Relaxed structures: R-3m SrSn2As2(0001) on I222 Ag2BaSnS4(100)

4 cells of SrSn2As2(0001) on 1 of Ag2BaSnS4(100), with [10-10] along [010]; the film is strained by −2.4% and −4.4% in the plane and +3.9% along its normal. The learned potential PET-MAD placed the film on the substrate, for up to three pairs of terminations. DFT then relaxed up to 6 Å on each side of the interface, with the rest of the substrate held and the rest of the film rigid, and the same atoms of each slab alone.

The interface (14 Ag, 16 As, 7 Ba, 28 S, 23 Sn and 8 Sr atoms), relaxed in r2SCAN+rVV10:
96
Lattice="7.1502 0 0 0 8.0893 0 0 0 56" pbc="T T F"
S 4.952 1.542 7.08
S 2.196 6.558 7.074
Sn 3.574 0.003 8.264
Ag 6.948 1.439 8.572
Ba 3.572 4.049 8.633
Ag 0.205 6.648 8.574
S 2.067 1.328 9.697
S 5.077 6.768 9.699
S 5.689 2.674 10.591
S 1.454 5.421 10.594
Ag 3.514 1.654 11.835
Ag 3.631 6.452 11.832
Sn 7.149 4.045 11.888
Ba 0 0.001 11.992
S 1.391 2.666 13.293
S 5.759 5.423 13.293
S 4.966 1.379 13.935
S 2.184 6.71 13.935
Sn 3.575 0 15.325
Ag 0 2.521 15.325
Ba 3.575 4.045 15.325
Ag 0 5.568 15.325
S 2.184 1.379 16.716
S 4.966 6.71 16.716
S 5.759 2.666 17.358
S 1.391 5.423 17.358
Ba 0 0 18.748
Ag 3.575 1.523 18.748
Sn 0 4.045 18.748
Ag 3.575 6.566 18.748
S 1.391 2.666 20.139
S 5.759 5.423 20.139
S 4.966 1.379 20.78
S 2.184 6.71 20.78
Sn 3.575 0 22.171
Ag 0 2.521 22.171
Ba 3.575 4.045 22.171
Ag 0 5.568 22.171
S 2.184 1.379 23.561
S 4.966 6.71 23.561
S 5.759 2.666 24.203
S 1.391 5.423 24.203
Ba 7.148 8.084 25.493
Ag 3.606 1.83 25.627
Sn 7.144 4.049 25.609
Ag 3.557 6.231 25.639
S 1.446 2.678 26.93
S 5.699 5.403 26.951
S 2.092 6.687 27.749
S 5.013 1.383 27.758
Ag 0.062 1.474 28.901
Ba 3.559 4.032 28.981
Ag 7.069 6.648 28.98
Sn 3.545 8.078 29.139
S 5.006 6.603 30.344
S 2.033 1.417 30.374
Sn 4.182 0.762 32.749
Sn 0.567 6.716 32.673
Sn 0.557 2.74 32.795
Sn 4.106 4.613 32.817
As 2.969 6.748 34.088
As 6.577 0.651 34.159
As 6.478 4.756 34.206
As 2.887 2.67 34.299
Sr 1.732 0.641 36.233
Sr 5.31 2.689 36.207
Sr 1.715 4.738 36.209
Sr 5.288 6.758 36.207
As 4.093 0.672 38.241
As 0.518 2.694 38.241
As 4.093 4.717 38.241
As 0.518 6.739 38.241
Sn 6.474 0.672 39.651
Sn 2.899 2.694 39.651
Sn 6.474 4.717 39.651
Sn 2.899 6.739 39.651
Sn 1.695 0.672 41.995
Sn 5.271 2.695 41.995
Sn 1.695 4.717 41.995
Sn 5.271 6.739 41.995
As 4.08 0.672 43.406
As 0.505 2.694 43.406
As 4.08 4.716 43.406
As 0.505 6.739 43.406
Sr 6.452 0.673 45.446
Sr 2.877 2.695 45.446
Sr 6.452 4.717 45.446
Sr 2.877 6.74 45.446
As 1.674 0.676 47.435
As 5.25 2.699 47.435
As 1.674 4.721 47.435
As 5.25 6.743 47.435
Sn 4.048 0.673 48.875
Sn 0.472 2.696 48.875
Sn 4.048 4.718 48.875
Sn 0.472 6.74 48.875

The slab of I222 Ag2BaSnS4(100) alone (14 Ag, 7 Ba, 28 S and 7 Sn atoms), relaxed in r2SCAN+rVV10:
56
Lattice="7.1502 0 0 0 8.0893 0 0 0 38.4" pbc="T T F"
S 4.952 1.542 7.536
S 2.196 6.558 7.53
Sn 3.574 0.003 8.719
Ag 6.948 1.439 9.028
Ag 0.205 6.648 9.03
Ba 3.572 4.049 9.089
S 2.067 1.328 10.153
S 5.077 6.768 10.155
S 5.689 2.674 11.046
S 1.454 5.421 11.05
Ag 3.514 1.654 12.29
Sn 7.149 4.045 12.344
Ag 3.631 6.452 12.288
Ba 0 0.001 12.447
S 1.391 2.666 13.749
S 5.759 5.423 13.749
S 4.966 1.379 14.391
S 2.184 6.71 14.391
Sn 3.575 0 15.781
Ag 0 2.521 15.781
Ba 3.575 4.045 15.781
Ag 0 5.568 15.781
S 2.184 1.379 17.172
S 4.966 6.71 17.172
S 5.759 2.666 17.813
S 1.391 5.423 17.813
Ba 0 0 19.204
Ag 3.575 1.523 19.204
Sn 0 4.045 19.204
Ag 3.575 6.566 19.204
S 1.391 2.666 20.594
S 5.759 5.423 20.594
S 4.966 1.379 21.236
S 2.184 6.71 21.236
Sn 3.575 0 22.626
Ag 0 2.521 22.626
Ba 3.575 4.045 22.626
Ag 0 5.568 22.626
S 2.184 1.379 24.017
S 4.966 6.71 24.017
S 5.759 2.666 24.658
S 1.391 5.423 24.658
Ba 0 -0.001 25.931
Sn 0 4.044 26.049
Ag 3.635 1.67 26.119
Ag 3.513 6.416 26.117
S 1.464 2.673 27.349
S 5.685 5.415 27.348
S 5.086 1.324 28.251
S 2.065 6.76 28.252
Ag 0.217 1.423 29.342
Ba 3.576 4.042 29.32
Ag 6.934 6.661 29.343
Sn 3.576 8.086 29.683
S 2.191 1.528 30.862
S 4.96 6.555 30.864

The strained slab of R-3m SrSn2As2(0001) alone (16 As, 16 Sn and 8 Sr atoms), relaxed in r2SCAN+rVV10:
40
Lattice="7.1502 0 0 0 8.0893 0 0 0 30.24" pbc="T T F"
Sn 4.12 0.66 7.06
Sn 0.544 2.682 7.06
Sn 4.119 4.704 7.06
Sn 0.545 6.727 7.06
As 6.499 0.66 8.495
As 2.924 2.682 8.495
As 6.499 4.705 8.495
As 2.924 6.727 8.495
Sr 1.715 0.66 10.524
Sr 5.29 2.683 10.523
Sr 1.715 4.705 10.524
Sr 5.29 6.728 10.524
As 4.085 0.661 12.54
As 0.51 2.683 12.54
As 4.085 4.705 12.54
As 0.51 6.728 12.54
Sn 6.466 0.661 13.95
Sn 2.89 2.683 13.95
Sn 6.466 4.705 13.95
Sn 2.89 6.728 13.95
Sn 1.687 0.661 16.294
Sn 5.262 2.683 16.294
Sn 1.687 4.706 16.294
Sn 5.262 6.728 16.294
As 4.072 0.66 17.704
As 0.497 2.683 17.704
As 4.072 4.705 17.704
As 0.497 6.728 17.704
Sr 6.444 0.662 19.745
Sr 2.869 2.684 19.745
Sr 6.444 4.706 19.745
Sr 2.869 6.729 19.745
As 1.666 0.665 21.734
As 5.241 2.687 21.734
As 1.666 4.71 21.734
As 5.241 6.732 21.734
Sn 4.039 0.662 23.174
Sn 0.464 2.685 23.174
Sn 4.039 4.707 23.174
Sn 0.464 6.729 23.174
